Relaxed structures from a DFT study of an O vacancy holding one H in amorphous In-Ga-Zn oxide (In:Ga:Zn = 2:1:2)

They can include metastable forms and reference structures, such as a clean host or a free molecule. Learned potentials proposed many of the starting structures, and made any amorphous part.

A periodic cell (Ga14HIn28O90Zn28, charge -1), relaxed in HSE06:
161
Lattice="12.817 0 0 0 12.817 0 0 0 12.817" pbc="T T T"
Zn 6.284 0.742 0.007
O 2.196 5.944 0.085
Ga 3.216 7.495 0.08
O 2.358 9.064 0.12
Ga 0.691 12.806 0.132
In 3.55 1.738 0.204
Zn 8.296 7.557 0.283
O 5.775 9.103 0.444
O 7.08 11.822 0.623
Zn 10.735 10.992 0.683
O 11.957 9.479 0.827
O 8.757 9.384 0.866
O 2.39 3.345 0.951
O 11.947 12.516 0.958
Zn 10.94 7.79 1.109
O 2.152 0.481 1.155
O 12.276 2.801 1.245
Zn 11.048 4.393 1.343
O 4.129 11.226 1.344
O 9.177 1.431 1.391
O 5.286 1.841 1.357
O 12.058 6.094 1.401
Ga 5.865 10.652 1.451
Zn 5.686 7.632 1.646
Zn 11.161 1.244 1.701
Zn 2.996 5.131 1.757
O 3.82 7.164 1.834
Zn 8.283 12.46 2.005
Ga 1.066 3.021 2.115
Ga 2.814 11.997 2.321
O 9.789 11.268 2.516
In 8.121 5.726 2.608
Zn 12.727 9.632 2.618
Ga 5.566 3.034 2.692
O 1.248 11.139 2.718
O 4.491 4.536 2.793
O 10.348 8.319 2.834
Ga 8.927 9.585 2.774
O 7.029 10.238 2.824
O 7.263 3.726 2.909
O 9.948 4.138 2.917
O 1.316 4.726 3.068
O 1.102 8.197 3.059
In 0.203 6.444 3.219
Zn 2.994 8.355 3.348
In 8.793 2.304 3.353
O 6.329 7.177 3.377
O 10.707 1.19 3.615
O 7.713 0.464 3.653
O 1.327 2.071 3.667
O 4.231 9.701 3.979
O 3.065 12.551 4.046
In 10.751 11.988 4.243
In 4.847 5.925 4.268
O 5.277 2.261 4.359
In 6.267 9.163 4.403
O 12.12 10.345 4.412
Zn 12.353 1.73 4.516
Ga 0.903 11.537 4.468
O 8.922 6.125 4.631
Zn 10.224 7.652 4.623
O 8.645 9.168 4.685
In 3.352 1.662 4.795
Zn 1.15 3.88 4.843
O 11.774 6.127 4.815
O 3.249 7.016 4.818
In 10.305 4.518 4.965
Ga 7.466 12.294 5.181
O 12.589 12.792 5.218
O 8.742 3.004 5.418
O 12.149 3.392 5.432
Zn 6.647 3.225 5.462
In 3.85 11.106 5.505
O 6.24 5.179 5.563
O 6.137 11.043 5.571
O 9.237 11.826 5.639
O 2.662 3.314 5.792
Zn 7.546 6.72 5.825
O 1.731 10.706 5.852
O 6.192 8.077 6.142
O 10.969 8.254 6.406
O 3.875 0.308 6.463
In 0.032 9.553 6.46
In 9.585 9.914 6.49
O 7.324 0.691 6.57
O 0.967 7.715 6.659
In 3.07 7.622 6.799
In 12.167 6.428 6.909
In 9.021 1.671 7.103
O 10.669 4.787 7.125
O 11.036 1.616 7.178
O 3.88 9.639 7.165
O 11.388 10.888 7.247
Zn 12.07 12.754 7.215
O 5.997 3.083 7.318
Ga 11.913 3.261 7.423
O 3.86 5.783 7.37
In 5.53 1.033 7.524
O 0.582 4.551 7.501
In 6.01 9.644 7.524
In 2.677 4.103 7.706
In 5.854 5.179 7.655
O 7.766 6.211 7.782
Zn 2.568 0.687 7.892
O 8.145 9.799 7.975
O 0.713 0.651 8.207
O 5.827 11.644 8.367
O 3.457 2.341 8.466
In 9.119 4.813 8.496
O 8.632 2.887 8.747
O 0.685 9.734 8.826
O 2.8 7.861 9.01
In 2.824 10.012 8.997
O 12.339 6.495 9.086
O 6.122 8.281 9.131
Zn 11.531 10.2 9.136
Zn 7.692 11.389 9.125
O 8.883 0.05 9.348
O 11.963 3.404 9.346
In 8.212 7.981 9.318
O 2.87 12.107 9.319
Ga 0.345 4.841 9.52
Zn 0.93 7.855 9.492
O 10.229 8.847 9.532
O 5.877 1.245 9.595
O 5.28 4.966 9.615
O 2.213 4.955 9.702
In 4.822 3.007 9.904
Zn 3.829 6.323 9.856
Zn 7.797 1.617 9.96
O 9.375 6.139 10
O 11.713 11.88 10.038
In 0.872 12.556 10.063
In 4.98 12.092 10.244
In 11.01 7.333 10.624
O 4.075 10.194 10.731
Ga 10.155 12.559 10.673
O 6.826 10.892 10.856
In 5.665 8.813 11.097
In 11.96 2.761 11.418
O 0.11 7.809 11.369
O 7.793 8.47 11.398
O 10.401 1.373 11.487
O 3.696 3.109 11.534
O 0.202 4.58 11.464
O 4.395 7.201 11.535
O 0.63 1.247 11.553
Zn 2.257 4.32 11.726
O 7.517 1.881 11.838
Zn 8.952 5.294 11.826
H 7.434 4.969 11.935
O 9.598 11.345 11.943
O 1.293 11.369 11.892
O 4.565 0.191 12.006
Ga 8.039 10.374 12.201
O 10.097 6.866 12.45
Zn 0.59 9.482 12.376
Zn 3.221 10.734 12.437
O 10.144 3.799 12.464
Ga 9.123 2.232 12.556
Zn 0.308 6.228 12.592

A periodic cell (Ga14HIn28O90Zn28, charge +1), relaxed in r2SCAN:
161
Lattice="12.817 0 0 0 12.817 0 0 0 12.817" pbc="T T T"
Zn 6.311 0.77 0.057
Ga 3.158 7.434 0.144
O 2.357 9.027 0.148
In 3.58 1.758 0.237
O 2.125 5.905 0.156
Ga 0.784 12.794 0.162
O 5.754 9.022 0.474
O 7.091 11.74 0.499
Zn 8.186 7.333 0.687
O 11.97 9.515 0.786
Zn 10.892 11.111 0.775
O 2.318 3.324 0.912
O 8.667 9.196 0.946
O 12.05 12.611 1.049
O 12.172 2.868 1.097
Zn 10.887 7.88 1.063
O 2.225 0.485 1.194
Zn 10.905 4.451 1.302
O 4.181 11.247 1.314
O 9.076 1.401 1.399
O 11.939 6.122 1.371
Ga 5.873 10.598 1.433
O 5.303 1.79 1.457
Zn 11.092 1.302 1.637
Zn 5.57 7.644 1.732
Zn 2.94 5.076 1.808
O 3.729 7.119 1.936
Ga 0.955 3.033 2.051
Zn 8.194 12.412 2.057
Ga 2.855 11.955 2.316
O 9.761 11.262 2.486
Zn 12.73 9.635 2.569
In 8.128 5.603 2.721
O 1.281 11.091 2.656
Ga 5.502 2.958 2.834
Ga 8.953 9.567 2.818
O 7.041 10.348 2.833
O 4.427 4.468 2.858
O 10.44 8.361 2.861
O 9.922 4.096 2.95
O 1.231 4.721 3.015
O 7.192 3.672 3.172
In 0.134 6.46 3.164
O 1.028 8.233 3.235
In 8.8 2.248 3.396
O 6.291 7.203 3.403
Zn 2.923 8.398 3.433
O 10.718 1.207 3.576
O 1.268 2.088 3.606
O 7.675 0.448 3.723
O 4.209 9.73 3.969
O 2.941 12.526 4.076
In 10.758 12.019 4.216
In 4.746 5.973 4.264
O 12.105 10.388 4.319
In 6.255 9.214 4.412
Ga 0.985 11.611 4.404
Zn 12.35 1.728 4.517
O 5.236 2.213 4.532
Zn 10.241 7.566 4.58
O 8.929 6.078 4.677
O 8.583 9.096 4.661
In 3.24 1.666 4.771
Zn 1.105 3.933 4.809
O 11.808 6.085 4.84
O 3.127 7.022 4.885
In 10.344 4.475 5.009
O 12.619 12.796 5.208
Ga 7.455 12.281 5.261
Zn 6.748 3.45 5.351
O 8.779 2.973 5.455
O 12.166 3.358 5.476
O 6.176 5.303 5.56
O 6.109 11.05 5.633
In 3.844 11.104 5.562
O 9.242 11.782 5.62
O 2.623 3.366 5.754
Zn 7.533 6.81 5.772
O 1.724 10.652 5.78
O 6.104 8.076 6.14
In 12.793 9.51 6.174
O 10.966 8.217 6.322
In 9.618 9.866 6.435
O 3.867 0.324 6.473
O 7.368 0.476 6.866
In 3.036 7.659 6.866
O 0.918 7.824 6.922
In 12.173 6.416 6.951
O 11.029 1.575 7.199
In 8.996 1.748 7.185
O 10.689 4.761 7.169
O 3.852 9.651 7.235
O 11.466 10.827 7.225
Zn 12.09 12.727 7.205
In 5.471 1.384 7.326
O 6.325 3.249 7.279
Ga 11.928 3.217 7.458
O 0.583 4.588 7.515
O 3.857 5.833 7.487
In 5.975 9.535 7.615
In 2.661 4.136 7.68
In 5.897 5.341 7.688
O 7.818 6.317 7.702
Zn 2.561 0.703 7.899
O 8.143 9.852 7.879
O 0.73 0.583 8.235
O 3.599 2.377 8.338
In 9.074 4.878 8.463
Zn 7.771 11.701 8.543
O 5.898 11.389 8.623
O 8.741 2.933 8.886
O 12.335 6.492 9.133
O 2.793 7.86 9.109
In 2.905 9.988 9.139
Zn 11.565 10.226 9.127
O 6.133 8.082 9.17
In 8.252 8.165 9.332
O 0.772 9.946 9.348
O 2.917 12.121 9.319
O 12.065 3.328 9.356
O 8.827 0.105 9.487
O 5.867 1.273 9.45
Ga 0.355 4.837 9.546
Zn 0.897 7.923 9.518
O 10.273 8.862 9.502
O 2.235 4.881 9.739
O 5.367 4.989 9.666
In 4.842 3.039 9.938
Zn 3.797 6.267 9.858
Zn 7.734 1.689 9.968
O 9.296 6.219 9.996
O 11.624 11.928 10.034
In 0.858 12.34 10.051
In 4.864 12.252 10.162
In 11.008 7.339 10.644
O 4.263 10.229 10.819
Ga 10.136 12.634 10.762
O 7.58 9.536 10.969
In 5.667 8.621 11.159
In 12.107 2.654 11.407
O 0.098 7.774 11.42
O 0.732 1.152 11.522
O 0.17 4.562 11.484
O 10.393 1.479 11.59
O 3.78 3.182 11.605
O 4.348 7.063 11.609
O 7.418 1.975 11.84
Zn 2.253 4.313 11.772
Zn 8.851 5.49 11.767
H 6.348 6.114 11.948
O 7.185 6.605 11.918
O 4.648 0.265 11.99
O 1.36 11.334 11.959
O 9.662 11.486 12.135
Zn 0.607 9.477 12.309
O 9.953 7.048 12.438
Ga 8.226 10.398 12.409
Zn 3.264 10.661 12.463
Ga 9.026 2.297 12.594
O 9.685 4.009 12.611
Zn 0.253 6.201 12.612

A periodic cell (Ga14HIn28O90Zn28, charge +1), relaxed in HSE06:
161
Lattice="12.817 0 0 0 12.817 0 0 0 12.817" pbc="T T T"
Zn 6.315 0.781 0.032
O 2.135 5.891 0.125
Ga 3.16 7.42 0.118
O 2.368 9.012 0.096
In 3.575 1.737 0.24
Ga 0.787 12.794 0.153
O 5.753 9.045 0.481
O 7.091 11.759 0.531
Zn 8.211 7.345 0.701
O 11.986 9.518 0.801
Zn 10.907 11.11 0.789
O 2.329 3.311 0.931
O 8.667 9.21 0.967
O 12.06 12.617 1.04
O 12.178 2.876 1.123
Zn 10.909 7.88 1.066
O 2.229 0.469 1.187
Zn 10.905 4.445 1.298
O 4.173 11.244 1.331
O 9.087 1.416 1.4
O 5.306 1.823 1.407
O 11.952 6.118 1.372
Ga 5.872 10.613 1.451
Zn 11.104 1.304 1.637
Zn 5.54 7.667 1.736
Zn 2.934 5.078 1.794
O 3.707 7.132 1.914
Ga 0.958 3.044 2.06
Zn 8.209 12.419 2.081
Ga 2.848 11.954 2.331
O 9.773 11.263 2.502
Zn 12.741 9.629 2.594
In 8.15 5.583 2.716
O 1.283 11.093 2.684
Ga 5.498 2.988 2.777
O 4.466 4.52 2.802
Ga 8.967 9.569 2.831
O 7.037 10.355 2.847
O 10.446 8.355 2.862
O 9.926 4.098 2.959
O 1.234 4.731 3.024
O 7.2 3.659 3.144
In 0.119 6.451 3.169
O 1.028 8.206 3.223
In 8.814 2.251 3.39
O 6.269 7.247 3.407
Zn 2.92 8.393 3.446
O 10.716 1.191 3.575
O 1.263 2.096 3.61
O 7.693 0.46 3.744
O 4.207 9.736 3.989
O 2.933 12.528 4.09
In 4.755 5.992 4.232
In 10.768 12.015 4.223
O 12.113 10.392 4.342
O 5.194 2.223 4.443
In 6.257 9.226 4.421
Ga 0.989 11.613 4.427
Zn 12.342 1.728 4.512
Zn 10.22 7.574 4.588
O 8.919 6.077 4.674
O 8.606 9.109 4.662
In 3.244 1.657 4.778
Zn 1.101 3.915 4.809
O 11.802 6.088 4.842
O 3.16 7.029 4.899
In 10.335 4.491 5.009
O 12.614 12.797 5.211
Zn 6.708 3.418 5.288
Ga 7.477 12.272 5.264
O 8.778 2.989 5.431
O 12.146 3.363 5.47
O 6.132 5.272 5.532
In 3.845 11.093 5.572
O 6.116 11.063 5.633
O 9.257 11.762 5.609
O 2.591 3.319 5.779
Zn 7.499 6.763 5.785
O 1.725 10.657 5.799
O 6.144 8.108 6.145
In 12.796 9.519 6.191
O 10.972 8.223 6.332
In 9.625 9.864 6.437
O 3.881 0.312 6.474
O 7.406 0.462 6.88
In 12.181 6.425 6.942
In 3.041 7.643 6.874
O 0.924 7.824 6.893
O 11.002 1.596 7.205
In 8.976 1.808 7.16
O 6.3 3.166 7.202
O 10.682 4.78 7.168
O 3.868 9.636 7.243
O 11.469 10.825 7.233
Zn 12.075 12.747 7.206
In 5.483 1.312 7.357
Ga 11.907 3.237 7.44
O 0.576 4.597 7.502
O 3.85 5.81 7.49
In 5.996 9.539 7.624
In 2.646 4.125 7.681
In 5.87 5.22 7.654
O 7.74 6.204 7.678
Zn 2.563 0.693 7.91
O 8.169 9.876 7.89
O 0.732 0.543 8.245
O 3.582 2.37 8.336
In 9.077 4.909 8.466
Zn 7.778 11.738 8.515
O 5.899 11.405 8.613
O 8.704 2.967 8.858
O 12.335 6.496 9.125
O 2.797 7.854 9.097
In 2.91 9.977 9.131
Zn 11.578 10.25 9.135
O 6.194 8.137 9.201
O 12.068 3.33 9.335
O 2.923 12.103 9.322
In 8.275 8.271 9.413
O 0.787 9.936 9.354
O 8.815 0.099 9.537
O 5.86 1.269 9.461
Ga 0.348 4.839 9.53
Zn 0.908 7.917 9.537
O 5.343 4.923 9.636
O 10.287 8.892 9.554
O 2.219 4.875 9.726
Zn 3.808 6.246 9.84
In 4.797 2.999 9.942
Zn 7.745 1.7 9.968
O 9.285 6.267 9.976
O 11.629 11.935 10.069
In 0.863 12.325 10.055
In 4.862 12.232 10.162
In 11.014 7.339 10.638
O 4.261 10.222 10.807
Ga 10.136 12.638 10.787
O 7.57 9.576 11.019
In 5.667 8.638 11.176
In 12.117 2.632 11.356
O 0.089 7.758 11.421
O 0.728 1.144 11.512
O 0.155 4.538 11.468
O 10.399 1.499 11.591
O 3.712 3.115 11.578
O 4.365 7.066 11.592
O 7.435 1.987 11.838
Zn 2.229 4.287 11.763
Zn 8.849 5.516 11.756
O 7.188 6.618 11.947
O 4.654 0.254 11.977
H 6.351 6.137 11.976
O 1.362 11.337 11.956
O 9.665 11.501 12.165
Zn 0.608 9.47 12.315
O 9.968 7.062 12.429
Ga 8.227 10.428 12.454
Zn 3.269 10.658 12.464
Ga 9.032 2.314 12.599
O 9.661 4.03 12.619
Zn 0.257 6.178 12.606

A periodic cell (Ga14HIn28O90Zn28, charge +1), relaxed in r2SCAN:
161
Lattice="12.817 0 0 0 12.817 0 0 0 12.817" pbc="T T T"
Zn 6.27 0.792 0.012
O 2.137 5.905 0.117
Ga 3.133 7.464 0.126
Ga 0.791 12.8 0.141
In 3.56 1.76 0.153
O 2.314 9.05 0.226
Zn 8.203 7.533 0.38
O 5.851 9.006 0.457
O 7.06 11.813 0.585
O 2.298 3.328 0.841
O 8.736 9.337 0.849
O 12.013 9.577 0.816
Zn 10.903 11.151 0.769
Zn 11.086 7.922 0.874
O 12.15 2.931 1.039
O 12.059 12.656 1.037
O 2.238 0.497 1.157
Zn 10.847 4.51 1.223
O 9.113 1.47 1.345
O 4.169 11.182 1.321
O 5.255 1.784 1.409
O 11.971 6.145 1.372
Ga 5.871 10.587 1.42
Zn 11.107 1.363 1.615
Zn 5.607 7.58 1.668
Zn 2.955 5.073 1.753
O 3.754 7.119 1.885
Ga 0.943 3.047 1.995
Zn 8.287 12.534 1.955
Ga 2.887 11.999 2.285
H 9.604 7.386 2.494
Zn 0.081 9.684 2.526
O 9.77 11.275 2.479
In 8.022 5.602 2.602
O 1.294 11.174 2.645
O 10.206 8.127 2.714
Ga 5.505 2.965 2.763
O 4.403 4.452 2.835
Ga 8.844 9.668 2.76
O 7.003 10.241 2.829
O 9.907 4.138 2.898
O 7.195 3.68 2.962
O 1.258 4.72 2.981
In 0.165 6.443 3.172
O 1.058 8.22 3.208
In 8.775 2.292 3.359
O 6.288 7.133 3.374
Zn 2.968 8.354 3.368
O 1.242 2.081 3.544
O 7.705 0.431 3.641
O 10.687 1.207 3.551
O 4.201 9.711 3.967
O 2.972 12.536 4.054
In 10.74 12.017 4.22
In 4.762 5.89 4.29
O 12.072 10.353 4.264
In 6.211 9.139 4.401
Ga 1.01 11.662 4.392
Zn 12.325 1.737 4.468
O 5.282 2.22 4.459
O 8.909 6.135 4.581
O 8.729 9.205 4.625
Zn 10.179 7.653 4.702
In 3.309 1.65 4.77
Zn 1.138 3.88 4.75
O 11.745 6.18 4.799
O 3.164 7.009 4.826
In 10.313 4.521 4.941
Ga 7.423 12.293 5.191
O 12.601 12.796 5.176
O 8.744 3.001 5.423
O 12.159 3.401 5.383
Zn 6.686 3.287 5.49
O 6.228 5.203 5.541
O 6.136 11.005 5.591
In 3.842 11.085 5.551
O 2.636 3.323 5.721
O 9.24 11.904 5.689
Zn 7.546 6.713 5.78
O 1.707 10.683 5.766
O 6.184 8.038 6.133
In 12.773 9.533 6.144
O 10.946 8.264 6.39
O 3.854 0.286 6.462
In 9.589 9.957 6.52
O 7.25 0.711 6.556
In 3.026 7.643 6.81
O 0.92 7.832 6.805
In 12.181 6.429 6.909
In 9.055 1.556 7.027
O 11.083 1.572 7.099
O 10.695 4.765 7.095
O 3.882 9.627 7.192
Zn 12.113 12.712 7.184
O 3.841 5.795 7.327
O 11.468 10.833 7.263
In 5.455 1.243 7.429
O 6.082 3.232 7.386
Ga 11.941 3.24 7.366
O 0.602 4.59 7.442
In 2.684 4.101 7.648
In 6.027 9.577 7.569
In 5.853 5.343 7.668
O 7.828 6.204 7.733
Zn 2.546 0.667 7.905
O 8.165 9.674 7.964
O 0.72 0.53 8.247
O 3.528 2.325 8.369
In 9.084 4.681 8.398
O 5.964 11.464 8.559
O 8.708 2.737 8.722
O 2.781 7.823 9.032
O 12.393 6.505 9.075
O 6.097 8.128 9.114
In 2.936 9.94 9.11
Zn 11.512 10.172 9.172
O 12.079 3.327 9.274
In 8.199 7.847 9.345
Zn 7.794 11.178 9.264
O 2.932 12.065 9.291
O 0.774 9.923 9.361
O 5.838 1.236 9.511
Ga 0.375 4.83 9.474
Zn 0.916 7.918 9.531
O 8.839 12.761 9.488
O 5.315 5.042 9.64
O 10.191 8.822 9.599
O 2.244 4.888 9.688
Zn 7.749 1.537 9.895
In 4.873 3.065 9.858
O 9.464 5.982 9.915
Zn 3.789 6.294 9.883
In 0.871 12.265 10.035
O 11.635 11.858 10.118
In 4.88 12.171 10.168
In 11.036 7.251 10.581
O 4.254 10.167 10.805
Ga 10.172 12.688 10.765
O 7.365 10.099 10.881
In 5.755 8.57 11.145
In 12.165 2.647 11.33
O 0.174 4.569 11.415
O 7.498 7.178 11.419
O 0.1 7.768 11.422
O 0.754 1.131 11.482
O 10.393 1.581 11.508
O 3.804 3.18 11.538
O 4.284 7.148 11.575
Zn 2.292 4.327 11.713
Zn 8.731 5.59 11.692
O 7.432 1.905 11.768
O 4.609 0.184 11.995
O 1.365 11.327 11.957
Zn 0.618 9.487 12.246
O 9.647 11.657 12.212
O 10.072 6.987 12.416
Zn 3.273 10.636 12.44
Ga 8.186 10.587 12.397
Ga 9 2.358 12.534
O 9.495 4.112 12.636
Zn 0.266 6.157 12.589

A periodic cell (Ga14HIn28O90Zn28, charge +1), relaxed in HSE06:
161
Lattice="12.817 0 0 0 12.817 0 0 0 12.817" pbc="T T T"
Zn 6.285 0.806 0
O 2.142 5.891 0.098
Ga 3.14 7.444 0.104
Ga 0.796 12.793 0.131
In 3.566 1.747 0.172
O 2.321 9.026 0.192
Zn 8.219 7.571 0.347
O 5.858 9.013 0.461
O 7.064 11.828 0.607
O 12.018 9.564 0.833
Zn 10.911 11.14 0.789
O 2.312 3.314 0.872
Zn 11.089 7.906 0.882
O 8.727 9.357 0.865
O 12.071 12.648 1.03
O 2.248 0.474 1.146
O 12.158 2.93 1.082
Zn 10.853 4.49 1.227
O 9.119 1.479 1.347
O 4.171 11.185 1.327
O 5.272 1.821 1.38
O 11.978 6.133 1.363
Ga 5.875 10.593 1.422
Zn 11.119 1.351 1.612
Zn 2.955 5.069 1.749
Zn 5.596 7.581 1.664
O 3.746 7.121 1.869
Ga 0.948 3.053 2.013
Zn 8.299 12.537 1.98
Ga 2.89 11.993 2.302
H 9.593 7.383 2.499
Zn 0.094 9.68 2.545
O 9.774 11.268 2.496
In 8.036 5.583 2.604
Ga 5.5 2.982 2.746
O 10.198 8.116 2.705
O 1.305 11.17 2.668
O 4.441 4.494 2.809
Ga 8.837 9.668 2.775
O 6.997 10.244 2.839
O 9.899 4.138 2.906
O 7.194 3.672 3.017
O 1.263 4.727 2.995
In 0.151 6.43 3.164
O 1.056 8.189 3.185
In 8.793 2.287 3.358
O 6.274 7.182 3.381
Zn 2.961 8.346 3.379
O 10.686 1.185 3.548
O 1.237 2.086 3.556
O 7.717 0.444 3.662
O 4.175 9.729 3.984
O 2.967 12.544 4.067
In 10.746 12.005 4.225
In 4.776 5.924 4.259
O 12.091 10.358 4.281
O 5.245 2.223 4.422
In 6.176 9.164 4.402
Ga 1.007 11.659 4.409
Zn 12.316 1.732 4.463
O 8.903 6.131 4.59
O 8.753 9.196 4.625
Zn 10.173 7.651 4.699
In 3.305 1.643 4.792
Zn 1.131 3.869 4.756
O 11.75 6.175 4.795
O 3.198 7.023 4.85
In 10.311 4.534 4.937
Ga 7.442 12.287 5.202
O 12.593 12.794 5.178
O 8.757 3.015 5.404
Zn 6.681 3.318 5.404
O 12.141 3.4 5.379
O 6.2 5.229 5.533
O 6.125 11.025 5.587
In 3.834 11.09 5.568
O 2.611 3.296 5.744
O 9.248 11.856 5.661
Zn 7.529 6.721 5.788
O 1.704 10.693 5.784
O 6.21 8.086 6.13
In 12.774 9.543 6.162
O 10.958 8.264 6.386
O 3.868 0.291 6.475
In 9.589 9.94 6.517
O 7.29 0.677 6.59
In 3.029 7.644 6.823
O 0.925 7.836 6.784
In 12.189 6.441 6.9
In 9.039 1.628 7.018
O 11.061 1.588 7.109
O 10.689 4.78 7.089
O 3.885 9.627 7.202
Zn 12.102 12.726 7.186
O 6.102 3.201 7.292
Ga 11.928 3.257 7.346
O 11.461 10.827 7.264
In 5.48 1.241 7.41
O 0.595 4.606 7.426
O 3.84 5.8 7.364
In 2.671 4.114 7.645
In 5.843 5.271 7.649
In 6.035 9.588 7.576
O 7.79 6.183 7.745
Zn 2.556 0.676 7.935
O 8.174 9.676 7.962
O 0.725 0.491 8.258
O 3.521 2.35 8.359
In 9.087 4.708 8.392
O 5.965 11.453 8.58
O 8.689 2.776 8.715
O 2.778 7.831 9.03
O 12.389 6.509 9.067
O 6.112 8.164 9.13
In 2.944 9.937 9.114
O 12.091 3.329 9.246
Zn 11.496 10.18 9.17
In 8.188 7.845 9.348
Zn 7.797 11.168 9.277
O 2.935 12.056 9.303
O 0.784 9.924 9.361
O 5.83 1.247 9.487
Ga 0.371 4.838 9.46
Zn 0.918 7.921 9.541
O 8.828 12.757 9.54
O 5.308 4.98 9.616
O 10.179 8.815 9.593
O 2.231 4.889 9.678
Zn 7.748 1.542 9.889
In 4.826 3.03 9.876
O 9.463 5.993 9.905
Zn 3.809 6.286 9.86
In 0.865 12.231 10.033
O 11.629 11.851 10.134
In 4.876 12.17 10.165
In 11.029 7.26 10.567
O 4.253 10.172 10.803
Ga 10.172 12.684 10.788
O 7.362 10.114 10.911
In 5.76 8.586 11.151
In 12.175 2.618 11.262
O 0.165 4.535 11.4
O 7.497 7.181 11.408
O 0.082 7.754 11.419
O 0.742 1.111 11.467
O 10.407 1.587 11.51
O 3.75 3.135 11.531
O 4.298 7.151 11.557
Zn 2.268 4.308 11.707
Zn 8.74 5.592 11.687
O 7.452 1.918 11.762
O 4.631 0.21 11.973
O 1.361 11.319 11.955
O 9.656 11.658 12.235
Zn 0.613 9.473 12.263
O 10.074 7.003 12.399
Zn 3.27 10.621 12.444
Ga 8.186 10.609 12.417
Ga 9.013 2.363 12.535
O 9.489 4.115 12.645
Zn 0.268 6.136 12.573

A periodic cell (Ga14HIn28O90Zn28, charge +1), relaxed in r2SCAN:
161
Lattice="12.817 0 0 0 12.817 0 0 0 12.817" pbc="T T T"
Zn 6.283 0.933 0.022
Ga 0.723 0.042 0.11
In 3.573 1.828 0.122
O 2.149 5.96 0.126
Ga 3.132 7.525 0.099
Zn 8.39 7.709 0.079
O 2.219 9.059 0.235
O 5.763 9.161 0.4
Zn 10.777 11.067 0.622
O 7.028 11.963 0.592
O 8.645 9.523 0.684
O 11.948 9.511 0.768
O 2.458 3.422 0.938
O 11.967 12.566 0.914
O 2.136 0.654 1.153
Zn 11.026 7.834 1.164
O 12.389 2.763 1.28
O 4.101 11.255 1.295
O 9.225 1.398 1.378
O 5.236 1.857 1.423
Zn 11.232 4.343 1.415
O 12.082 6.127 1.436
Ga 5.83 10.713 1.397
Zn 5.613 7.697 1.593
Zn 11.204 1.261 1.722
Zn 3.074 5.169 1.786
O 3.82 7.167 1.83
Zn 8.278 12.513 1.976
Ga 1.195 2.971 2.135
Ga 2.85 12.137 2.238
In 8.329 5.41 2.347
Zn 0.164 9.693 2.38
O 9.783 11.297 2.432
O 9.844 8.104 2.631
Ga 8.841 9.688 2.648
O 1.271 11.268 2.561
Ga 5.576 3.044 2.759
O 7.322 3.6 2.774
O 7.009 10.365 2.77
O 10.023 4.061 2.906
O 4.477 4.525 2.931
H 7.635 7.616 2.975
O 1.383 4.71 3.083
O 6.7 7.417 3.145
In 0.316 6.453 3.234
O 1.113 8.285 3.246
In 8.814 2.244 3.403
Zn 3.065 8.277 3.385
O 7.701 0.443 3.639
O 10.719 1.181 3.622
O 1.398 2.084 3.759
O 4.264 9.668 3.96
O 3.047 12.571 4.007
O 12.096 10.363 4.143
In 10.71 11.975 4.219
Ga 0.949 11.623 4.325
In 6.304 9.272 4.399
Zn 12.356 1.712 4.538
O 5.32 2.318 4.467
O 8.863 6.059 4.491
Zn 10.093 7.639 4.489
O 8.642 9.331 4.619
In 3.374 1.688 4.79
O 11.769 6.128 4.752
O 3.098 6.916 4.811
Zn 1.127 3.915 4.874
In 4.241 5.202 4.889
In 10.287 4.513 4.97
Ga 7.446 12.343 5.194
O 12.596 12.758 5.174
O 12.164 3.382 5.409
O 8.776 2.962 5.464
In 3.808 11.11 5.455
O 2.88 3.612 5.62
O 6.213 5.085 5.588
Zn 7.446 6.638 5.638
O 6.115 11.096 5.585
Zn 6.731 3.12 5.685
O 1.702 10.637 5.658
O 9.242 11.959 5.741
In 12.752 9.462 5.971
O 6.225 8.068 6.068
O 10.896 8.231 6.2
O 3.827 0.327 6.436
O 7.239 0.849 6.479
In 9.568 9.927 6.476
In 3.027 7.672 6.761
O 0.897 7.827 6.791
In 12.134 6.447 6.853
In 9.095 1.48 7.144
O 11.118 1.56 7.149
O 10.699 4.785 7.099
O 3.901 5.754 7.137
O 3.845 9.673 7.118
O 11.486 10.776 7.124
Zn 12.12 12.661 7.176
Ga 11.938 3.238 7.387
O 0.619 4.546 7.425
O 5.868 3.133 7.511
In 5.974 9.66 7.469
In 5.489 0.984 7.562
In 2.682 4.136 7.715
In 5.92 5.3 7.709
O 7.878 6.23 7.747
Zn 2.548 0.655 7.908
O 8.101 9.812 7.932
O 0.716 0.539 8.208
O 3.365 2.342 8.437
O 5.824 11.663 8.372
In 9.182 4.747 8.508
O 8.619 2.835 8.681
O 2.81 7.844 8.948
O 12.345 6.511 9.015
O 5.998 8.26 9.021
In 2.895 10.002 9.034
Zn 11.588 10.131 9.022
Zn 7.695 11.387 9.081
O 8.851 0.097 9.227
In 8.137 7.921 9.171
O 11.981 3.43 9.291
O 10.208 8.78 9.321
O 0.778 9.905 9.331
O 2.952 12.111 9.319
Zn 0.932 7.897 9.441
Ga 0.35 4.875 9.489
O 5.865 1.242 9.628
O 5.246 5.093 9.626
O 2.216 5.027 9.669
In 4.842 3.068 9.774
Zn 7.767 1.67 9.949
Zn 3.791 6.382 9.92
O 11.639 11.854 9.892
In 0.869 12.337 10.027
O 9.426 5.918 10.144
In 4.971 12.111 10.282
In 11.009 7.347 10.509
Ga 10.166 12.643 10.545
O 4.104 10.185 10.791
O 6.888 10.81 10.812
In 5.693 8.767 11.063
O 7.647 8.007 11.195
O 10.394 1.47 11.349
In 12.056 2.72 11.33
O 0.11 7.775 11.321
O 0.209 4.587 11.438
O 0.663 1.189 11.454
O 3.757 3.222 11.463
O 4.326 7.241 11.574
Zn 2.288 4.387 11.728
O 7.536 2.022 11.83
O 1.309 11.369 11.943
O 9.604 11.576 11.942
O 4.621 0.262 12.03
Zn 9.307 5.383 12.007
Zn 0.543 9.498 12.184
Ga 8.005 10.748 12.254
O 10.219 7.056 12.418
Zn 3.178 10.642 12.463
Ga 9.174 2.208 12.559
O 10.157 3.801 12.596
Zn 0.272 6.244 12.572
